Relaxed structures from a DFT study of atomic Cl adsorbed on α-cristobalite SiO2(101) with 4.9 OCH3 per nm²

They can include metastable forms and reference structures, such as a clean host or a free molecule. Learned potentials proposed many of the starting structures, and made any amorphous part.

A slab (C8ClH32O64Si32, net moment 1 μB), relaxed in r2SCAN+rVV10 with the first 40 atoms held:
137
Lattice="12.8567 0 0 -2.0524 12.6918 0 0 0 27" pbc="T T F"
H 7.08 2.814 5
H 3.353 5.987 5
H -0.375 9.16 5
H 8.755 12.333 5
H 1.73 0.184 5.474
H 10.859 3.357 5.474
H 7.132 6.53 5.474
H 3.405 9.703 5.474
O 5.86 1.102 6.332
O 2.133 4.275 6.332
O 11.262 7.448 6.332
O 7.535 10.621 6.332
Si 6.589 2.542 6.355
Si 2.862 5.715 6.355
Si -0.866 8.888 6.355
Si 8.264 12.061 6.355
Si 2.254 0.294 6.843
O 9.267 0.518 6.773
Si 11.383 3.467 6.843
O 5.539 3.691 6.773
Si 7.656 6.64 6.843
O 1.812 6.864 6.773
Si 3.929 9.813 6.843
O 10.941 10.037 6.773
O 0 2.816 6.898
O 9.129 5.989 6.898
O 5.402 9.162 6.898
O 1.675 12.335 6.898
Si 5.232 0.017 7.345
O 2.383 1.84 7.29
Si 1.505 3.19 7.345
O 11.512 5.013 7.29
Si 10.634 6.363 7.345
O 7.785 8.186 7.29
Si 6.907 9.536 7.345
O 4.058 11.358 7.29
O 7.806 2.577 7.414
O 4.078 5.75 7.414
O 0.351 8.923 7.414
O 9.48 12.096 7.414
Si 9.102 1.718 7.839
Si 5.377 4.892 7.846
Si 1.649 8.064 7.843
Si 10.779 11.238 7.848
O 10.406 2.674 7.868
O 6.681 5.846 7.865
O 2.952 9.019 7.865
O -0.776 12.195 7.864
O 5.259 0.653 8.83
O 1.534 3.822 8.833
O 10.661 6.988 8.836
O 6.942 10.177 8.827
O 8.877 1.112 9.316
O 5.196 4.295 9.334
O 1.449 7.454 9.322
O 10.595 10.648 9.338
Si 4.703 0.398 10.324
O 0.234 2.13 10.332
Si 0.984 3.561 10.326
O 9.363 5.295 10.343
Si 10.11 6.734 10.329
O 5.614 8.478 10.284
Si 6.367 9.908 10.311
O 1.874 11.671 10.318
O 3.686 1.578 10.738
O -0.052 4.729 10.737
O 9.071 7.891 10.744
O 5.331 11.068 10.721
O 10.986 0.586 10.828
Si 9.512 1.237 10.792
Si 5.787 4.469 10.828
Si 2.073 7.629 10.802
Si -1.661 10.807 10.833
O 7.262 3.809 10.937
O 3.538 6.957 10.89
O -0.19 10.152 10.933
O 9.666 2.801 11.206
O 5.942 6.026 11.228
O 2.216 9.188 11.189
Si 12.473 1.011 11.312
Si 8.787 4.142 11.3
Si 5.047 7.371 11.308
Si 1.334 10.536 11.329
O -1.539 12.361 11.264
O 5.924 0.428 11.379
O 2.194 3.612 11.392
O 11.323 6.77 11.394
O 7.581 9.937 11.378
O 8.549 0.475 11.828
Si 3.493 2.758 11.834
Si -0.223 5.927 11.815
O 1.088 6.875 11.838
Si 8.881 9.094 11.818
O 10.2 10.033 11.842
Si 5.157 12.252 11.822
O 4.801 3.716 11.851
O 12.447 1.651 12.801
O 5.133 8.006 12.793
O 1.466 11.11 12.834
O 8.903 4.701 12.855
O 3.214 2.221 13.324
O -0.5 5.389 13.314
O 8.602 8.551 13.313
O 4.868 11.689 13.302
H 10.458 3.509 13.551
H 0.628 3.69 13.74
H 9.994 7.054 13.721
H 4.405 0.569 13.755
H 2.754 9.805 13.813
H 6.151 10.125 13.787
H 10.914 0.764 13.898
C 11.997 0.915 13.937
C 9.589 4.093 13.857
H 6.039 6.559 13.979
C 5.171 7.223 13.982
C 1.803 10.32 13.97
H 10.445 12.636 13.998
C 4.212 1.577 14.124
H 5.145 2.145 14.125
C 0.483 4.71 14.1
H 1.439 5.239 14.07
H 4.261 6.625 14.089
C 9.609 7.984 14.145
C 5.86 11.113 14.149
H 1.02 9.586 14.182
H 6.741 11.758 14.207
H 10.441 8.681 14.278
H 8.84 3.157 14.372
H 9.731 4.75 14.713
H 12.242 1.494 14.827
H 5.248 7.907 14.826
H 1.902 10.993 14.822
Cl 7.984 2.007 14.976
H 3.828 1.522 15.143
H 0.122 4.688 15.128
H 9.158 7.778 15.116
H 5.428 11.026 15.146

A slab (C8ClH32O64Si32, net moment 1 μB), relaxed in r2SCAN+rVV10 with the first 40 atoms held:
137
Lattice="12.8567 0 0 -2.0524 12.6918 0 0 0 27" pbc="T T F"
H 7.08 2.814 5
H 3.353 5.987 5
H -0.375 9.16 5
H 8.755 12.333 5
H 1.73 0.184 5.474
H 10.859 3.357 5.474
H 7.132 6.53 5.474
H 3.405 9.703 5.474
O 5.86 1.102 6.332
O 2.133 4.275 6.332
O 11.262 7.448 6.332
O 7.535 10.621 6.332
Si 6.589 2.542 6.355
Si 2.862 5.715 6.355
Si -0.866 8.888 6.355
Si 8.264 12.061 6.355
Si 2.254 0.294 6.843
O 9.267 0.518 6.773
Si 11.383 3.467 6.843
O 5.539 3.691 6.773
Si 7.656 6.64 6.843
O 1.812 6.864 6.773
Si 3.929 9.813 6.843
O 10.941 10.037 6.773
O 0 2.816 6.898
O 9.129 5.989 6.898
O 5.402 9.162 6.898
O 1.675 12.335 6.898
Si 5.232 0.017 7.345
O 2.383 1.84 7.29
Si 1.505 3.19 7.345
O 11.512 5.013 7.29
Si 10.634 6.363 7.345
O 7.785 8.186 7.29
Si 6.907 9.536 7.345
O 4.058 11.358 7.29
O 7.806 2.577 7.414
O 4.078 5.75 7.414
O 0.351 8.923 7.414
O 9.48 12.096 7.414
Si 9.104 1.717 7.844
Si 5.376 4.89 7.844
Si 1.651 8.064 7.847
Si 10.777 11.239 7.841
O 10.407 2.673 7.865
O 6.679 5.847 7.865
O 2.95 9.024 7.865
O -0.772 12.189 7.867
O 5.264 0.653 8.83
O 1.538 3.827 8.831
O 10.661 6.997 8.832
O 6.933 10.174 8.831
O 8.906 1.109 9.325
O 5.18 4.275 9.321
O 1.47 7.472 9.336
O 10.566 10.645 9.327
Si 4.716 0.398 10.322
O 0.215 2.122 10.287
Si 0.968 3.554 10.316
O 9.32 5.308 10.3
Si 10.093 6.727 10.318
O 5.605 8.486 10.305
Si 6.37 9.909 10.321
O 1.925 11.646 10.328
O 3.667 1.548 10.732
O -0.068 4.714 10.732
O 9.07 7.901 10.735
O 5.347 11.082 10.743
Si 9.522 1.276 10.809
Si 5.792 4.443 10.808
Si 2.067 7.616 10.834
Si -1.687 10.804 10.812
O 10.99 0.608 10.896
O 7.258 3.773 10.905
O 3.54 6.974 10.939
O -0.212 10.139 10.887
O 9.67 2.836 11.202
O 5.941 6.003 11.192
O 2.183 9.181 11.247
O -1.526 12.353 11.242
Si 12.5 1.017 11.312
Si 8.773 4.176 11.313
Si 5.068 7.357 11.327
Si 1.302 10.52 11.28
O 5.927 0.446 11.384
O 2.177 3.582 11.387
O 11.304 6.754 11.385
O 7.589 9.946 11.382
O 8.541 0.524 11.845
Si 3.484 2.743 11.817
O 4.798 3.691 11.834
Si -0.251 5.905 11.82
O 1.064 6.85 11.831
Si 8.88 9.088 11.821
O 10.203 10.033 11.846
Si 5.168 12.276 11.827
O -0.265 1.653 12.797
O 8.878 4.772 12.814
O 5.231 7.948 12.819
O 1.335 11.162 12.804
O 3.219 2.187 13.31
O -0.527 5.364 13.313
O 8.607 8.552 13.317
O 4.866 11.752 13.319
H 9.773 6.874 13.715
H -0.25 10.102 13.665
H 6.005 10.05 13.699
H 4.483 0.596 13.777
H 0.748 3.788 13.785
H 10.143 3.508 13.871
H 6.417 6.62 13.883
C 0.661 10.666 13.859
H 11.98 0.084 14.032
H 0.873 0.433 14.025
C -0.124 0.877 13.981
C 9.159 3.974 13.961
C 5.461 7.142 13.971
C 4.233 1.6 14.125
H 5.14 2.211 14.121
H 8.399 3.198 14.097
C 0.485 4.786 14.14
H 4.654 6.416 14.11
C 9.584 7.875 14.106
H 10.525 8.433 14.13
C 5.806 11.036 14.121
H 1.377 5.417 14.158
H 6.745 11.591 14.205
H 1.581 9.341 14.461
H 12.602 1.544 14.833
H 9.155 4.632 14.83
H 5.486 7.804 14.836
H 0.744 11.261 14.761
Cl 2.299 8.311 14.976
H 3.847 1.547 15.143
H 9.192 7.801 15.121
H 5.368 10.92 15.112
H 0.082 4.72 15.151

A slab (C8ClH32O64Si32, net moment 1 μB), relaxed in r2SCAN+rVV10 with the first 40 atoms held:
137
Lattice="12.8567 0 0 -2.0524 12.6918 0 0 0 27" pbc="T T F"
H 7.08 2.814 5
H 3.353 5.987 5
H -0.375 9.16 5
H 8.755 12.333 5
H 1.73 0.184 5.474
H 10.859 3.357 5.474
H 7.132 6.53 5.474
H 3.405 9.703 5.474
O 5.86 1.102 6.332
O 2.133 4.275 6.332
O 11.262 7.448 6.332
O 7.535 10.621 6.332
Si 6.589 2.542 6.355
Si 2.862 5.715 6.355
Si -0.866 8.888 6.355
Si 8.264 12.061 6.355
Si 2.254 0.294 6.843
O 9.267 0.518 6.773
Si 11.383 3.467 6.843
O 5.539 3.691 6.773
Si 7.656 6.64 6.843
O 1.812 6.864 6.773
Si 3.929 9.813 6.843
O 10.941 10.037 6.773
O 0 2.816 6.898
O 9.129 5.989 6.898
O 5.402 9.162 6.898
O 1.675 12.335 6.898
Si 5.232 0.017 7.345
O 2.383 1.84 7.29
Si 1.505 3.19 7.345
O 11.512 5.013 7.29
Si 10.634 6.363 7.345
O 7.785 8.186 7.29
Si 6.907 9.536 7.345
O 4.058 11.358 7.29
O 7.806 2.577 7.414
O 4.078 5.75 7.414
O 0.351 8.923 7.414
O 9.48 12.096 7.414
Si 9.105 1.718 7.846
Si 5.377 4.891 7.843
Si 1.65 8.065 7.848
Si 10.776 11.237 7.84
O 10.409 2.673 7.865
O 6.679 5.846 7.865
O 2.952 9.022 7.864
O -0.776 12.193 7.867
O 5.262 0.652 8.831
O 1.531 3.813 8.837
O 10.667 7.003 8.828
O 6.933 10.173 8.83
O 8.924 1.12 9.333
O 5.177 4.282 9.322
O 1.465 7.478 9.339
O 10.555 10.632 9.316
Si 4.704 0.389 10.321
O 0.221 2.127 10.345
Si 0.975 3.563 10.328
O 9.331 5.311 10.287
Si 10.089 6.738 10.311
O 5.594 8.501 10.317
Si 6.372 9.919 10.323
O 1.898 11.65 10.313
O 3.669 1.559 10.73
O -0.06 4.725 10.738
O 9.055 7.902 10.718
O 5.356 11.101 10.734
Si 9.509 1.297 10.829
Si 5.796 4.458 10.805
Si 2.062 7.639 10.835
O -0.201 10.108 10.843
Si -1.674 10.759 10.796
O 10.982 0.635 10.947
O 7.26 3.788 10.898
O 3.531 6.982 10.938
O 9.667 2.855 11.222
O 5.938 6.018 11.191
O -1.519 12.324 11.205
Si 12.509 0.972 11.304
Si 8.772 4.199 11.311
Si 5.056 7.367 11.331
O 2.185 9.194 11.266
Si 1.29 10.538 11.308
O 5.908 0.434 11.393
O 2.185 3.595 11.396
O 11.301 6.766 11.379
O 7.591 9.95 11.38
O 8.517 0.55 11.85
Si 3.499 2.753 11.813
O 4.808 3.704 11.836
Si -0.254 5.924 11.816
O 1.064 6.866 11.843
Si 8.877 9.083 11.821
O 10.215 10.001 11.829
Si 5.159 12.278 11.832
O 8.865 4.825 12.8
O 5.191 7.944 12.834
O 1.285 11.2 12.787
O -0.225 1.529 12.859
O 3.225 2.212 13.311
O -0.534 5.373 13.309
O 8.586 8.517 13.299
O 4.883 11.738 13.322
H 1.328 0.333 13.552
H 4.391 0.538 13.738
H 0.861 3.879 13.715
H 6.46 6.621 13.813
H 9.866 6.952 13.787
H 6.068 10.083 13.76
C 0.459 0.918 13.86
H 9.91 3.438 13.942
C 8.998 4.039 13.981
C 5.521 7.157 13.974
H 1.356 9.506 14.001
H -0.21 10.367 13.974
C 0.878 10.489 13.953
C 4.216 1.551 14.102
H 5.158 2.105 14.087
H 8.136 3.378 14.113
C 0.471 4.805 14.142
C 9.576 7.94 14.149
C 5.884 11.096 14.121
H 6.82 11.658 14.108
H 4.725 6.441 14.197
H 10.457 8.583 14.209
H 1.299 5.504 14.283
H 10.513 12.675 14.373
H 0.604 1.574 14.716
H 9.056 4.722 14.828
H 5.64 7.834 14.818
H 1.187 11.071 14.822
Cl 9.644 11.534 14.98
H 3.845 1.513 15.127
H 0.015 4.591 15.109
H 9.14 7.852 15.145
H 5.507 11.055 15.143

A slab (C8ClH32O64Si32, net moment 1 μB), relaxed in r2SCAN+rVV10 with the first 40 atoms held:
137
Lattice="12.8567 0 0 -2.0524 12.6918 0 0 0 27" pbc="T T F"
H 7.08 2.814 5
H 3.353 5.987 5
H -0.375 9.16 5
H 8.755 12.333 5
H 1.73 0.184 5.474
H 10.859 3.357 5.474
H 7.132 6.53 5.474
H 3.405 9.703 5.474
O 5.86 1.102 6.332
O 2.133 4.275 6.332
O 11.262 7.448 6.332
O 7.535 10.621 6.332
Si 6.589 2.542 6.355
Si 2.862 5.715 6.355
Si -0.866 8.888 6.355
Si 8.264 12.061 6.355
Si 2.254 0.294 6.843
O 9.267 0.518 6.773
Si 11.383 3.467 6.843
O 5.539 3.691 6.773
Si 7.656 6.64 6.843
O 1.812 6.864 6.773
Si 3.929 9.813 6.843
O 10.941 10.037 6.773
O 0 2.816 6.898
O 9.129 5.989 6.898
O 5.402 9.162 6.898
O 1.675 12.335 6.898
Si 5.232 0.017 7.345
O 2.383 1.84 7.29
Si 1.505 3.19 7.345
O 11.512 5.013 7.29
Si 10.634 6.363 7.345
O 7.785 8.186 7.29
Si 6.907 9.536 7.345
O 4.058 11.358 7.29
O 7.806 2.577 7.414
O 4.078 5.75 7.414
O 0.351 8.923 7.414
O 9.48 12.096 7.414
Si 9.104 1.717 7.845
Si 5.377 4.892 7.849
Si 1.648 8.064 7.845
Si 10.778 11.237 7.843
O 10.406 2.673 7.866
O 6.679 5.849 7.864
O 2.953 9.02 7.865
O -0.774 12.191 7.866
O 5.263 0.657 8.829
O 1.536 3.829 8.829
O 10.661 6.998 8.831
O 6.938 10.167 8.831
O 8.911 1.104 9.326
O 5.196 4.303 9.339
O 1.441 7.473 9.33
O 10.572 10.636 9.325
Si 4.712 0.396 10.322
O 0.212 2.135 10.298
Si 0.973 3.561 10.317
O 9.337 5.32 10.325
Si 10.11 6.739 10.325
Si 6.407 9.907 10.327
O 1.945 11.641 10.331
O 5.67 8.476 10.384
O 3.668 1.544 10.745
O -0.058 4.727 10.735
O 9.089 7.916 10.746
O 5.36 11.068 10.739
Si 9.54 1.279 10.806
Si 5.795 4.462 10.835
Si 2.073 7.621 10.811
Si -1.644 10.799 10.799
O 11.004 0.61 10.898
O 7.268 3.808 10.932
O 3.546 6.969 10.852
O -0.175 10.131 10.854
O 9.675 2.837 11.193
O 2.212 9.175 11.241
O -1.498 12.355 11.205
Si 12.52 1.008 11.312
Si 8.791 4.184 11.333
O 5.916 6.011 11.274
Si 1.327 10.524 11.312
O 5.945 0.459 11.371
O 2.187 3.594 11.38
O 11.33 6.779 11.383
Si 5.032 7.36 11.37
O 7.636 9.992 11.373
O 8.555 0.518 11.845
Si 3.482 2.743 11.824
O 4.805 3.678 11.84
Si -0.231 5.921 11.819
O 1.094 6.854 11.838
Si 8.918 9.115 11.82
O 10.248 10.04 11.849
Si 5.182 12.287 11.781
O -0.239 1.608 12.811
O 8.926 4.749 12.842
O 1.364 11.144 12.809
O 4.999 7.853 12.908
H 5.171 8.78 13.145
O 3.199 2.209 13.319
O -0.512 5.385 13.314
O 8.6 8.602 13.316
O 4.87 11.704 13.283
H 0.691 3.738 13.736
H 9.712 6.883 13.701
H 6.633 10.606 13.654
H 4.346 0.541 13.795
H 10.295 3.507 13.795
H 1.015 0.349 13.886
H -0.067 10.116 13.918
C 5.591 10.751 13.921
C 0.032 0.82 13.967
C 9.309 3.945 13.961
H 1.591 9.473 14.03
C 0.994 10.386 13.955
H 12.124 0.05 14.107
C 4.19 1.57 14.128
H 5.137 2.115 14.093
H 8.575 3.156 14.143
C 0.476 4.738 14.117
H 5.133 5.119 14.103
H 1.402 5.32 14.141
H 6.859 5.577 14.068
C 9.531 7.875 14.119
H 10.48 8.412 14.196
C 5.971 5.485 14.688
H 0.027 1.486 14.829
H 9.342 4.594 14.835
H 1.172 11.003 14.835
H 5.224 10.498 14.908
H 0.078 4.663 15.129
H 9.097 7.774 15.114
H 3.827 1.573 15.155
H 5.726 6.433 15.153
Cl 6.303 4.291 15.987

A slab (C8ClH32O64Si32, net moment 1 μB), relaxed in r2SCAN+rVV10 with the first 40 atoms held:
137
Lattice="12.8567 0 0 -2.0524 12.6918 0 0 0 27" pbc="T T F"
H 7.08 2.814 5
H 3.353 5.987 5
H -0.375 9.16 5
H 8.755 12.333 5
H 1.73 0.184 5.474
H 10.859 3.357 5.474
H 7.132 6.53 5.474
H 3.405 9.703 5.474
O 5.86 1.102 6.332
O 2.133 4.275 6.332
O 11.262 7.448 6.332
O 7.535 10.621 6.332
Si 6.589 2.542 6.355
Si 2.862 5.715 6.355
Si -0.866 8.888 6.355
Si 8.264 12.061 6.355
Si 2.254 0.294 6.843
O 9.267 0.518 6.773
Si 11.383 3.467 6.843
O 5.539 3.691 6.773
Si 7.656 6.64 6.843
O 1.812 6.864 6.773
Si 3.929 9.813 6.843
O 10.941 10.037 6.773
O 0 2.816 6.898
O 9.129 5.989 6.898
O 5.402 9.162 6.898
O 1.675 12.335 6.898
Si 5.232 0.017 7.345
O 2.383 1.84 7.29
Si 1.505 3.19 7.345
O 11.512 5.013 7.29
Si 10.634 6.363 7.345
O 7.785 8.186 7.29
Si 6.907 9.536 7.345
O 4.058 11.358 7.29
O 7.806 2.577 7.414
O 4.078 5.75 7.414
O 0.351 8.923 7.414
O 9.48 12.096 7.414
Si 9.103 1.718 7.842
Si 5.378 4.892 7.845
Si 1.649 8.064 7.844
Si 10.779 11.237 7.847
O 10.408 2.671 7.867
O 6.679 5.848 7.865
O 2.952 9.02 7.865
O -0.776 12.195 7.865
O 5.261 0.658 8.829
O 1.532 3.826 8.832
O 10.662 6.998 8.831
O 6.933 10.171 8.831
O 8.889 1.113 9.321
O 5.19 4.287 9.329
O 1.454 7.458 9.326
O 10.597 10.643 9.336
Si 4.701 0.376 10.313
O 0.23 2.129 10.321
Si 0.965 3.566 10.318
O 9.34 5.309 10.312
Si 10.098 6.736 10.32
O 5.604 8.486 10.314
Si 6.371 9.908 10.321
O 1.887 11.646 10.295
O 3.661 1.539 10.74
O -0.062 4.729 10.739
O 9.07 7.906 10.735
O 5.343 11.081 10.734
Si 9.513 1.276 10.801
Si 5.812 4.458 10.813
Si 2.069 7.621 10.813
Si -1.662 10.805 10.83
O 10.978 0.6 10.869
O 7.274 3.79 10.91
O 3.536 6.955 10.903
O -0.189 10.154 10.938
O 9.674 2.831 11.203
O 5.941 6.014 11.214
O 2.211 9.179 11.213
O -1.536 12.362 11.247
Si 12.479 1.014 11.312
Si 8.791 4.181 11.327
Si 5.049 7.357 11.325
Si 1.336 10.531 11.327
O 5.911 0.43 11.382
O 2.189 3.607 11.38
O 11.316 6.778 11.383
O 7.586 9.95 11.384
O 8.532 0.525 11.84
Si 3.496 2.765 11.773
O 4.811 3.688 11.828
Si -0.244 5.928 11.82
O 1.079 6.864 11.838
Si 8.883 9.095 11.821
O 10.202 10.038 11.845
Si 5.162 12.272 11.816
O 12.515 1.651 12.802
O 8.907 4.769 12.827
O 5.143 7.953 12.825
O 1.483 11.15 12.816
O 3.208 2.217 13.3
O -0.519 5.389 13.316
O 8.598 8.557 13.314
O 4.87 11.744 13.313
H 4.853 0.944 13.583
H 9.76 6.881 13.73
H 6.02 10.062 13.74
H 0.618 3.708 13.77
H 2.688 9.763 13.792
H 10.974 0.76 13.881
C 12.053 0.936 13.943
H 10.269 3.647 13.914
H 6.306 6.598 13.895
H 8.566 3.107 14.046
C 9.228 3.972 13.968
C 5.359 7.134 13.977
C 1.813 10.39 13.975
H 10.515 12.667 14.039
C 4.079 1.533 14.071
C 0.468 4.734 14.113
H 1.421 5.269 14.077
H 4.55 6.409 14.103
C 9.574 7.886 14.111
H 10.515 8.445 14.128
C 5.843 11.072 14.115
H 6.788 11.623 14.126
H 0.971 9.763 14.28
H 5.042 2.659 14.738
H 12.262 1.542 14.824
H 5.39 7.79 14.846
H 2.045 11.093 14.775
H 9.087 4.593 14.852
H 3.644 1.17 14.996
H 0.107 4.725 15.141
H 9.181 7.822 15.126
H 5.451 11.02 15.131
Cl 5.808 3.655 15.323

A slab (C8ClH32O64Si32, net moment 1 μB), relaxed in r2SCAN+rVV10 with the first 40 atoms held:
137
Lattice="12.8567 0 0 -2.0524 12.6918 0 0 0 27" pbc="T T F"
H 7.08 2.814 5
H 3.353 5.987 5
H -0.375 9.16 5
H 8.755 12.333 5
H 1.73 0.184 5.474
H 10.859 3.357 5.474
H 7.132 6.53 5.474
H 3.405 9.703 5.474
O 5.86 1.102 6.332
O 2.133 4.275 6.332
O 11.262 7.448 6.332
O 7.535 10.621 6.332
Si 6.589 2.542 6.355
Si 2.862 5.715 6.355
Si -0.866 8.888 6.355
Si 8.264 12.061 6.355
Si 2.254 0.294 6.843
O 9.267 0.518 6.773
Si 11.383 3.467 6.843
O 5.539 3.691 6.773
Si 7.656 6.64 6.843
O 1.812 6.864 6.773
Si 3.929 9.813 6.843
O 10.941 10.037 6.773
O 0 2.816 6.898
O 9.129 5.989 6.898
O 5.402 9.162 6.898
O 1.675 12.335 6.898
Si 5.232 0.017 7.345
O 2.383 1.84 7.29
Si 1.505 3.19 7.345
O 11.512 5.013 7.29
Si 10.634 6.363 7.345
O 7.785 8.186 7.29
Si 6.907 9.536 7.345
O 4.058 11.358 7.29
O 7.806 2.577 7.414
O 4.078 5.75 7.414
O 0.351 8.923 7.414
O 9.48 12.096 7.414
Si 9.102 1.718 7.843
Si 5.376 4.89 7.844
Si 1.651 8.063 7.847
Si 10.777 11.239 7.842
O 10.408 2.671 7.866
O 6.679 5.847 7.865
O 2.95 9.024 7.865
O -0.773 12.19 7.867
O 5.264 0.654 8.829
O 1.54 3.822 8.832
O 10.664 6.998 8.831
O 6.936 10.175 8.83
O 8.893 1.11 9.322
O 5.181 4.274 9.321
O 1.471 7.471 9.336
O 10.566 10.647 9.329
Si 4.726 0.398 10.326
O 0.258 2.107 10.312
Si 0.988 3.55 10.324
O 9.341 5.294 10.297
Si 10.103 6.719 10.319
O 5.613 8.483 10.303
Si 6.379 9.905 10.321
O 1.941 11.644 10.334
O 3.679 1.547 10.745
O -0.058 4.701 10.741
O 9.072 7.884 10.742
O 5.355 11.075 10.749
Si 9.525 1.269 10.799
Si 5.805 4.443 10.802
Si 2.073 7.613 10.833
Si -1.684 10.798 10.814
O 10.994 0.599 10.856
O 7.271 3.772 10.888
O 3.547 6.971 10.931
O -0.205 10.142 10.878
O 9.678 2.824 11.205
O 5.952 6.002 11.187
O 2.187 9.177 11.248
Si 12.493 1.009 11.31
Si 8.784 4.168 11.308
Si 5.073 7.353 11.322
Si 1.308 10.518 11.281
O -1.536 12.342 11.263
O 5.945 0.449 11.38
O 2.202 3.593 11.39
O 11.316 6.748 11.383
O 7.6 9.939 11.379
O 8.559 0.512 11.847
Si 3.503 2.747 11.826
O 4.82 3.69 11.836
Si -0.241 5.898 11.822
O 1.075 6.841 11.831
Si 8.886 9.076 11.823
O 10.215 10.012 11.845
Si 5.178 12.272 11.829
O 12.524 1.651 12.796
O 8.876 4.761 12.812
O 5.227 7.944 12.816
O 1.334 11.163 12.803
O 3.243 2.204 13.323
O -0.52 5.361 13.317
O 8.608 8.545 13.321
O 4.874 11.755 13.323
H -0.281 10.134 13.647
H 9.77 6.864 13.717
H 5.986 10.034 13.696
H 4.488 0.598 13.787
H 0.716 3.755 13.795
H 11.024 0.737 13.91
C 12.1 0.935 13.948
H 10.218 3.607 13.895
H 6.38 6.598 13.895
C 0.628 10.697 13.851
H 8.507 3.117 14.045
C 9.189 3.968 13.954
C 5.431 7.135 13.971
H 10.582 12.676 14.04
C 4.259 1.609 14.13
H 5.175 2.205 14.109
C 0.486 4.765 14.139
H 1.396 5.37 14.136
H 4.612 6.422 14.1
C 9.582 7.864 14.111
H 10.524 8.42 14.138
C 5.805 11.022 14.121
H 6.754 11.561 14.202
H 1.533 9.373 14.482
H 0.691 11.314 14.74
H 12.318 1.549 14.822
H 9.083 4.602 14.835
H 5.455 7.798 14.835
Cl 2.252 8.338 14.985
H 9.187 7.788 15.124
H 5.368 10.913 15.113
H 3.885 1.57 15.153
H 0.096 4.726 15.156

A slab (C8H32O64Si32), relaxed in r2SCAN+rVV10 with the first 40 atoms held:
136
Lattice="12.8567 0 0 -2.0524 12.6918 0 0 0 27" pbc="T T F"
H 7.08 2.814 5
H 3.353 5.987 5
H -0.375 9.16 5
H 8.755 12.333 5
H 1.73 0.184 5.474
H 10.859 3.357 5.474
H 7.132 6.53 5.474
H 3.405 9.703 5.474
O 5.86 1.102 6.332
O 2.133 4.275 6.332
O 11.262 7.448 6.332
O 7.535 10.621 6.332
Si 6.589 2.542 6.355
Si 2.862 5.715 6.355
Si -0.866 8.888 6.355
Si 8.264 12.061 6.355
Si 2.254 0.294 6.843
O 9.267 0.518 6.773
Si 11.383 3.467 6.843
O 5.539 3.691 6.773
Si 7.656 6.64 6.843
O 1.812 6.864 6.773
Si 3.929 9.813 6.843
O 10.941 10.037 6.773
O 0 2.816 6.898
O 9.129 5.989 6.898
O 5.402 9.162 6.898
O 1.675 12.335 6.898
Si 5.232 0.017 7.345
O 2.383 1.84 7.29
Si 1.505 3.19 7.345
O 11.512 5.013 7.29
Si 10.634 6.363 7.345
O 7.785 8.186 7.29
Si 6.907 9.536 7.345
O 4.058 11.358 7.29
O 7.806 2.577 7.414
O 4.078 5.75 7.414
O 0.351 8.923 7.414
O 9.48 12.096 7.414
Si 9.105 1.718 7.844
Si 5.377 4.891 7.844
Si 1.65 8.064 7.844
Si 10.779 11.237 7.844
O 10.407 2.675 7.865
O 6.679 5.848 7.865
O 2.952 9.02 7.865
O -0.775 12.193 7.865
O 5.26 0.653 8.831
O 1.532 3.826 8.831
O 10.661 7 8.831
O 6.934 10.172 8.831
O 8.912 1.115 9.328
O 5.182 4.288 9.327
O 1.455 7.462 9.327
O 10.583 10.634 9.327
Si 4.689 0.405 10.319
O 0.188 2.159 10.318
Si 0.962 3.578 10.319
O 9.317 5.333 10.318
Si 10.091 6.751 10.319
O 5.59 8.506 10.321
Si 6.365 9.925 10.32
O 1.863 11.678 10.319
O 3.669 1.585 10.725
O -0.058 4.758 10.725
O 9.072 7.932 10.725
O 5.345 11.105 10.725
Si 9.519 1.292 10.816
Si 5.79 4.464 10.814
Si 2.063 7.637 10.814
Si -1.664 10.809 10.813
O 10.984 0.625 10.923
O 7.256 3.795 10.918
O 3.529 6.969 10.919
O -0.199 10.141 10.916
O 9.666 2.854 11.203
O 5.939 6.026 11.201
O 2.211 9.199 11.203
O -1.515 12.371 11.201
Si 12.502 1.021 11.324
Si 8.772 4.195 11.322
Si 5.046 7.367 11.323
Si 1.317 10.54 11.322
O 5.901 0.443 11.387
O 2.174 3.616 11.387
O 11.303 6.788 11.387
O 7.577 9.962 11.387
O 8.519 0.55 11.844
Si 3.479 2.771 11.814
O 4.793 3.721 11.844
Si -0.248 5.944 11.814
O 1.065 6.894 11.844
Si 8.882 9.117 11.814
O 10.195 10.067 11.844
Si 5.154 12.291 11.815
O -0.24 1.608 12.829
O 8.878 4.783 12.828
O 5.154 7.95 12.831
O 1.423 11.128 12.828
O 3.203 2.222 13.308
O -0.524 5.395 13.308
O 8.606 8.568 13.308
O 4.879 11.742 13.309
H 4.381 0.556 13.719
H 0.66 3.732 13.716
H 9.785 6.903 13.724
H 6.05 10.073 13.726
H 0.971 0.25 13.835
H 10.115 3.48 13.872
H 6.416 6.662 13.863
H 2.625 9.785 13.862
C 0.042 0.808 13.973
C 9.146 3.976 13.97
C 5.439 7.141 13.968
C 1.68 10.322 13.973
C 4.193 1.563 14.096
H 5.131 2.126 14.097
H 8.365 3.223 14.112
C 0.469 4.737 14.095
H 1.405 5.303 14.096
H 4.672 6.373 14.108
C 9.598 7.912 14.097
H 10.537 8.474 14.093
H 0.871 9.603 14.137
C 5.871 11.084 14.096
H 6.812 11.641 14.086
H 12.081 0.108 14.172
H 0.153 1.478 14.825
H 9.169 4.632 14.84
H 5.454 7.793 14.841
H 1.747 10.985 14.835
H 3.814 1.503 15.117
H 0.09 4.676 15.116
H 9.222 7.857 15.119
H 5.498 11.036 15.12
